Relaxed structures: Fd-3m MgAl2O4(100) on P-4m2 InGaAs2(112) [zincblende (110)]

3 cells of MgAl2O4(100) on 2 of InGaAs2(112), with [011] along [1-10]; the film is strained by +2.4% and −2.7% in the plane and +0.1% along its normal. The learned potential PET-MAD placed the film on the substrate, for up to three pairs of terminations. DFT then relaxed up to 6 Å on each side of the interface, with the rest of the substrate held and the rest of the film rigid, and the same atoms of each slab alone.

The interface (54 Al, 44 As, 22 Ga, 22 In, 27 Mg and 108 O atoms), relaxed in r2SCAN+rVV10:
277
Lattice="5.8388 0 0 0 16.6428 0 0 0 56" pbc="T T F"
As 4.31 1.678 7.406
As 4.31 9.999 7.406
As 4.081 6.077 7.567
As 4.081 14.399 7.567
In 5.426 3.92 8.146
In 5.426 12.241 8.146
Ga 5.42 8.002 8.211
Ga 5.42 16.324 8.211
In 2.943 1.801 9.681
As 1.466 7.96 9.747
In 2.943 10.122 9.681
As 1.466 16.282 9.747
Ga 2.927 5.968 9.757
Ga 2.927 14.289 9.757
As 1.476 3.971 9.916
As 1.476 12.292 9.916
As 4.37 5.916 11.798
As 4.37 14.237 11.798
As 4.333 1.921 11.94
Ga 5.822 3.903 11.911
In 5.821 8.094 11.917
As 4.333 10.242 11.94
Ga 5.822 12.225 11.911
In 5.821 16.416 11.917
As 1.46 3.852 13.887
As 1.46 12.174 13.887
Ga 2.919 1.857 13.971
In 2.919 6.018 13.971
Ga 2.919 10.178 13.971
In 2.919 14.339 13.971
As 1.46 8.183 14.055
As 1.46 16.505 14.055
As 4.379 1.804 15.967
As 4.379 10.125 15.967
In 0 3.969 16.051
As 4.379 6.135 16.135
Ga 0 8.13 16.051
In 0 12.291 16.051
As 4.379 14.456 16.135
Ga 0 16.451 16.051
As 1.46 8.077 18.047
As 1.46 16.398 18.047
In 2.919 1.921 18.131
Ga 2.919 6.082 18.131
In 2.919 10.242 18.131
Ga 2.919 14.403 18.131
As 1.46 4.086 18.215
As 1.46 12.408 18.215
As 4.379 6.028 20.127
As 4.379 14.35 20.127
Ga 0 4.033 20.211
In 0 8.194 20.211
Ga 0 12.354 20.211
In 0 16.515 20.211
As 4.379 2.038 20.295
As 4.379 10.359 20.295
As 1.46 3.98 22.207
As 1.46 12.301 22.207
Ga 2.919 1.985 22.291
In 2.919 6.145 22.291
Ga 2.919 10.306 22.291
In 2.919 14.467 22.291
As 1.46 8.311 22.375
As 1.46 16.632 22.375
As 4.364 1.933 24.322
Ga 0.001 8.301 24.346
As 4.346 10.283 24.305
In 5.788 12.458 24.324
In 0.011 4.075 24.352
As 4.447 6.294 24.415
Ga 0.018 16.62 24.38
As 4.356 14.624 24.516
As 1.67 4.282 26.342
As 1.47 8.236 26.317
Ga 3.031 6.295 26.414
As 1.532 16.617 26.363
In 2.872 10.438 26.474
As 1.355 12.604 26.508
Ga 2.852 14.574 26.528
In 3.122 2.105 26.65
Ga 0.19 4.21 28.236
In 5.735 16.517 28.372
As 4.325 6.077 28.512
In 0.094 8.236 28.51
Ga 5.699 12.485 28.473
As 4.724 2.289 28.735
As 4.259 10.509 28.701
As 4.055 14.563 28.731
O 1.43 4.125 29.698
O 1.278 6.902 29.813
O 1.214 12.385 29.814
Al 2.335 5.578 29.928
O 1.187 9.572 29.87
O 1.079 15.495 29.875
Al 2.181 10.941 29.985
Al 2.588 16.226 30.136
O 2.784 1.27 30.291
Mg 1.321 2.552 30.785
Mg 1.144 13.894 30.966
Mg 1.25 8.201 31.151
O 2.877 5.475 31.728
O 2.81 10.947 31.771
Al 3.931 1.282 31.908
O 5.164 16.543 31.932
O 5.319 5.42 32.031
O 2.722 16.212 31.995
O 5.366 2.636 32.07
O 5.273 10.973 32.053
O 2.758 2.802 32.221
Al 4.158 4.058 32.175
Al 4.173 6.768 32.184
O 2.902 8.194 32.168
O 5.394 8.198 32.178
Al 4.14 9.609 32.186
Al 4.109 12.31 32.207
O 2.824 13.649 32.162
O 5.377 13.73 32.182
Al 4.122 15.123 32.258
Mg 1.191 5.347 32.907
Mg 1.143 10.976 32.936
Mg 1.014 16.5 32.929
O 4.035 1.403 33.931
Al 5.546 2.599 34.037
O 4.107 3.885 34.022
O 4.089 6.939 34.031
O 4.083 9.42 34.035
O 4.065 12.474 34.04
Al 2.608 2.641 34.076
O 1.192 6.916 34.148
Al 2.635 8.172 34.103
Al 5.579 8.173 34.101
Al 2.599 13.723 34.096
Al 5.564 13.711 34.121
O 4.092 14.933 34.073
O 1.148 1.365 34.161
O 1.163 3.89 34.193
O 1.185 9.433 34.162
O 1.166 12.456 34.189
O 1.15 14.971 34.176
Mg 4.078 16.546 35.13
Mg 4.098 5.392 35.173
Mg 4.089 10.948 35.182
O 2.465 2.622 35.991
O 5.71 2.622 35.991
O 2.465 8.17 35.991
O 5.71 8.17 35.991
O 2.465 13.717 35.991
O 5.71 13.717 35.991
Al 1.168 1.235 36.106
Al 1.168 4.009 36.105
Al 1.168 6.783 36.106
Al 1.168 9.556 36.105
Al 1.168 12.331 36.106
Al 1.168 15.104 36.105
O 2.465 5.396 36.221
O 5.71 5.396 36.221
O 2.465 10.943 36.221
O 5.71 10.943 36.221
O 2.465 16.491 36.221
O 5.71 16.491 36.221
Mg 4.087 2.622 37.068
Mg 4.087 8.169 37.068
Mg 4.087 13.717 37.068
O 1.167 1.093 38.02
O 1.168 4.151 38.02
O 1.167 6.641 38.02
O 1.168 9.699 38.02
O 1.167 12.188 38.02
O 1.168 15.246 38.02
Al 2.627 5.396 38.124
Al 5.547 5.396 38.124
Al 2.627 10.943 38.124
Al 5.547 10.943 38.124
Al 2.627 16.491 38.124
Al 5.547 16.491 38.124
O 4.087 1.093 38.227
O 4.088 4.15 38.228
O 4.087 6.641 38.227
O 4.088 9.698 38.228
O 4.087 12.188 38.227
O 4.088 15.246 38.228
Mg 1.168 2.622 39.179
Mg 1.168 8.17 39.179
Mg 1.168 13.717 39.179
O 2.79 5.396 40.027
O 5.384 5.396 40.027
O 2.79 10.944 40.027
O 5.384 10.944 40.027
O 2.79 16.491 40.027
O 5.384 16.491 40.027
Al 4.087 1.235 40.141
Al 4.087 4.009 40.142
Al 4.087 6.783 40.141
Al 4.087 9.557 40.142
Al 4.087 12.33 40.141
Al 4.087 15.104 40.142
O 2.79 2.622 40.257
O 5.384 2.622 40.257
O 2.79 8.169 40.257
O 5.384 8.169 40.257
O 2.79 13.717 40.257
O 5.384 13.717 40.257
Mg 1.168 5.396 41.104
Mg 1.168 10.943 41.104
Mg 1.168 16.491 41.104
O 4.087 1.377 42.056
O 4.087 3.867 42.056
O 4.087 6.925 42.056
O 4.087 9.414 42.056
O 4.087 12.473 42.056
O 4.087 14.962 42.056
Al 2.627 2.622 42.16
Al 5.547 2.622 42.16
Al 2.627 8.169 42.16
Al 5.547 8.169 42.16
Al 2.627 13.717 42.16
Al 5.547 13.717 42.16
O 1.168 1.377 42.263
O 1.167 3.867 42.263
O 1.168 6.924 42.263
O 1.167 9.415 42.263
O 1.168 12.472 42.263
O 1.167 14.962 42.263
Mg 4.145 5.403 43.214
Mg 4.145 10.951 43.214
Mg 4.145 16.498 43.214
O 2.467 2.622 44.049
O 2.467 8.17 44.049
O 2.467 13.718 44.049
O 5.711 2.617 44.072
O 5.711 8.165 44.072
O 5.711 13.713 44.072
Al 1.188 1.221 44.166
Al 1.148 3.985 44.183
O 2.481 5.311 44.225
Al 1.188 6.768 44.166
Al 1.148 9.532 44.183
O 2.481 10.858 44.225
Al 1.188 12.316 44.166
Al 1.148 15.08 44.183
O 2.481 16.406 44.225
O 5.745 5.38 44.343
O 5.745 10.927 44.343
O 5.745 16.475 44.343
Mg 4.08 2.773 45.138
Mg 4.08 8.32 45.138
Mg 4.08 13.868 45.138
O 1.305 1.091 46.005
Al 2.691 5.341 46.04
O 1.305 6.638 46.005
Al 2.691 10.889 46.04
O 1.305 12.186 46.005
Al 2.691 16.436 46.04
O 3.963 1.155 46.214
O 3.963 6.703 46.214
O 3.963 12.25 46.214
O 1.222 4.15 46.292
Al 5.632 5.496 46.344
O 1.222 9.698 46.292
Al 5.632 11.043 46.344
O 1.222 15.246 46.292
Al 5.632 16.591 46.344
O 4.17 4.278 46.384
O 4.17 9.825 46.384
O 4.17 15.373 46.384
Mg 1.257 2.402 47.471
Mg 1.257 7.95 47.471
Mg 1.257 13.498 47.471
Al 4.113 1.674 47.925
Al 4.113 7.222 47.925
Al 4.113 12.77 47.925
O 5.681 1.022 48.03
O 5.681 6.569 48.03
O 5.681 12.117 48.03
O 2.746 2.279 48.612
O 2.746 7.827 48.612
O 2.746 13.374 48.612

The strained slab of Fd-3m MgAl2O4(100) alone (54 Al, 27 Mg and 108 O atoms), relaxed in r2SCAN+rVV10:
189
Lattice="5.8388 0 0 0 16.6428 0 0 0 32" pbc="T T F"
O 1.961 7.131 6.549
O 1.625 15.35 6.508
O 1.409 4.087 6.551
O 1.303 10.075 6.624
O 3.172 1.511 7.048
Al 2.023 5.551 6.969
Al 2.466 11.12 7.093
O 3.196 12.642 7.06
Al 2.527 16.596 7.074
Mg 1.257 8.463 7.622
Mg 1.491 2.689 7.712
Mg 1.529 13.898 7.683
O 2.897 5.508 8.636
O 5.3 0.011 8.757
Al 4.088 1.41 8.783
O 5.359 5.56 8.822
O 5.273 11.093 8.8
Al 4.098 12.507 8.795
O 5.452 2.758 8.908
O 2.815 10.939 8.862
O 5.469 13.867 8.922
O 2.823 16.496 8.863
Al 4.165 6.905 9.011
O 2.907 8.301 9.037
O 5.449 8.314 8.977
O 2.867 2.858 9.123
Al 4.22 4.176 9.064
Al 4.181 9.715 9.144
O 2.876 13.926 9.146
Al 4.216 15.272 9.158
Mg 1.202 5.476 9.821
Mg 1.09 11.025 9.836
Mg 1.098 16.554 9.857
O 4.16 1.502 10.817
O 4.166 12.591 10.831
Al 5.637 2.697 10.92
O 4.207 3.989 10.895
O 4.15 7.026 10.866
O 4.18 9.495 10.945
Al 5.644 13.777 10.946
O 4.229 15.067 10.95
O 1.235 1.459 11.034
Al 2.702 2.722 10.958
O 1.244 6.998 11.04
Al 2.677 8.268 10.951
Al 5.647 8.25 10.96
O 1.239 12.54 11.047
Al 2.701 13.807 10.975
O 1.242 3.978 11.058
O 1.231 9.511 11.053
O 1.235 15.057 11.071
Mg 4.161 0.003 12.023
Mg 4.167 5.506 12.043
Mg 4.157 11.087 12.02
O 2.538 2.71 12.86
O 5.783 2.71 12.86
O 2.538 8.258 12.86
O 5.783 8.258 12.86
O 2.538 13.805 12.86
O 5.783 13.805 12.86
Al 1.241 1.323 12.976
Al 1.242 4.097 12.975
Al 1.241 6.871 12.976
Al 1.242 9.644 12.975
Al 1.241 12.418 12.976
Al 1.242 15.192 12.975
O 2.538 5.483 13.091
O 5.783 5.483 13.091
O 2.538 11.031 13.091
O 5.783 11.031 13.091
O 2.538 16.579 13.091
O 5.783 16.579 13.091
Mg 4.161 2.71 13.938
Mg 4.161 8.257 13.938
Mg 4.161 13.805 13.938
O 1.241 1.181 14.889
O 1.242 4.239 14.89
O 1.241 6.728 14.889
O 1.242 9.787 14.89
O 1.241 12.276 14.889
O 1.242 15.334 14.89
Al 2.701 5.483 14.993
Al 5.62 5.483 14.993
Al 2.701 11.031 14.993
Al 5.62 11.031 14.993
Al 2.701 16.578 14.993
Al 5.62 16.578 14.993
O 4.16 1.181 15.097
O 4.161 4.238 15.097
O 4.16 6.729 15.097
O 4.161 9.786 15.097
O 4.16 12.276 15.097
O 4.161 15.333 15.097
Mg 1.241 2.71 16.049
Mg 1.241 8.257 16.049
Mg 1.241 13.805 16.049
O 2.864 5.484 16.896
O 5.458 5.484 16.896
O 2.864 11.031 16.896
O 5.458 11.031 16.896
O 2.864 16.579 16.896
O 5.458 16.579 16.896
Al 4.161 1.323 17.011
Al 4.161 4.097 17.012
Al 4.161 6.87 17.011
Al 4.161 9.644 17.012
Al 4.161 12.418 17.011
Al 4.161 15.192 17.012
O 2.864 2.71 17.127
O 5.458 2.71 17.126
O 2.864 8.257 17.127
O 5.458 8.257 17.126
O 2.864 13.805 17.127
O 5.458 13.805 17.126
Mg 1.241 5.483 17.973
Mg 1.241 11.031 17.973
Mg 1.241 16.579 17.973
O 4.161 1.465 18.926
O 4.16 3.954 18.925
O 4.161 7.013 18.926
O 4.16 9.502 18.925
O 4.161 12.56 18.926
O 4.16 15.05 18.925
Al 2.701 2.709 19.029
Al 5.621 2.709 19.029
Al 2.701 8.257 19.029
Al 5.621 8.257 19.029
Al 2.701 13.805 19.029
Al 5.621 13.805 19.029
O 1.242 1.464 19.133
O 1.241 3.955 19.133
O 1.242 7.012 19.133
O 1.241 9.502 19.133
O 1.242 12.559 19.133
O 1.241 15.05 19.133
Mg 4.218 5.491 20.083
Mg 4.218 11.038 20.083
Mg 4.218 16.586 20.083
O 2.541 2.71 20.919
O 5.784 2.705 20.942
O 2.541 8.258 20.919
O 5.784 8.253 20.942
O 2.541 13.805 20.919
O 5.784 13.8 20.942
Al 1.262 1.308 21.036
Al 1.262 6.856 21.036
Al 1.262 12.403 21.036
Al 1.222 4.072 21.053
O 2.555 5.399 21.095
Al 1.222 9.62 21.053
O 2.555 10.946 21.095
Al 1.222 15.168 21.053
O 2.555 16.494 21.095
O 5.818 5.467 21.213
O 5.818 11.015 21.213
O 5.818 16.562 21.213
Mg 4.154 2.86 22.008
Mg 4.154 8.408 22.008
Mg 4.154 13.956 22.008
O 1.379 1.178 22.875
Al 2.765 5.429 22.91
O 1.379 6.726 22.875
Al 2.765 10.976 22.91
O 1.379 12.273 22.875
Al 2.765 16.524 22.91
O 4.037 1.243 23.083
O 4.037 6.79 23.083
O 4.037 12.338 23.083
Al 5.705 0.036 23.213
O 1.295 4.238 23.161
Al 5.705 5.583 23.213
O 1.295 9.786 23.161
Al 5.705 11.131 23.213
O 1.295 15.333 23.161
O 4.243 4.365 23.254
O 4.243 9.913 23.254
O 4.243 15.461 23.254
Mg 1.331 2.49 24.341
Mg 1.331 8.038 24.341
Mg 1.331 13.585 24.341
Al 4.187 1.762 24.794
Al 4.187 7.31 24.794
Al 4.187 12.857 24.794
O 5.754 1.11 24.9
O 5.754 6.657 24.9
O 5.754 12.205 24.9
O 2.82 2.367 25.481
O 2.82 7.915 25.481
O 2.82 13.462 25.481
